Relaxed surfaces of TlSmS2 (R-3m)

Miller indices refer to the conventional cell with roughly a = 4.1 Å, c = 22.4 Å. A slab's termination, or an adsorbate's site, needn't be the most stable one. Unless it was free, the lattice is the bulk crystal's, which may come from another functional.

A (10-14) slab (10 S, 5 Sm and 5 Tl atoms), relaxed in r2SCAN+rVV10:
20
Lattice="4.0812 0 0 0 8.8086 0 0 0 27.7658" pbc="T T F"
Tl 2.041 3.118 7.843
S 0 5.578 7.881
S 0 0.535 8.046
Sm 2.041 7.412 8.122
Sm 0 0.739 10.825
S 2.041 7.594 10.777
Tl 0 5.129 10.916
S 2.041 2.639 11.023
S 0 0.623 13.617
Sm 2.041 2.513 13.883
Tl 2.041 6.918 13.883
S 0 4.404 14.149
S 2.041 2.388 16.743
Sm 0 4.288 16.941
Tl 0 8.707 16.85
S 2.041 6.241 16.988
Sm 2.041 6.423 19.644
S 0 4.492 19.72
Tl 2.041 1.909 19.923
S 0 8.258 19.884

A (10-14) slab (14 S, 7 Sm and 7 Tl atoms), relaxed in r2SCAN+rVV10 with the first 10 atoms held:
28
Lattice="4.0812 0 0 0 8.8086 0 0 0 33.738" pbc="T T F"
Sm 2.041 2.513 13.883
Tl 2.041 6.918 13.883
S 0 4.43 14.064
S 2.041 2.488 16.688
Tl 0 0 16.869
Sm 0 4.404 16.869
S 2.041 6.321 17.05
S 0 4.379 19.674
Tl 2.041 1.891 19.855
Sm 2.041 6.295 19.855
Tl 2.041 3.099 7.848
S 0 5.573 7.839
S 0 0.524 8.068
Sm 2.041 7.399 8.117
Sm 0 0.697 10.844
S 2.041 7.552 10.781
Tl 0 5.08 10.882
S 2.041 2.591 11.019
S 0 0.61 13.664
S 0 8.199 20.074
S 2.041 6.218 22.719
Tl 0 3.728 22.856
Sm 0 8.111 22.894
S 2.041 1.257 22.957
Sm 2.041 1.409 25.621
S 0 8.285 25.67
S 0 3.236 25.899
Tl 2.041 5.709 25.89
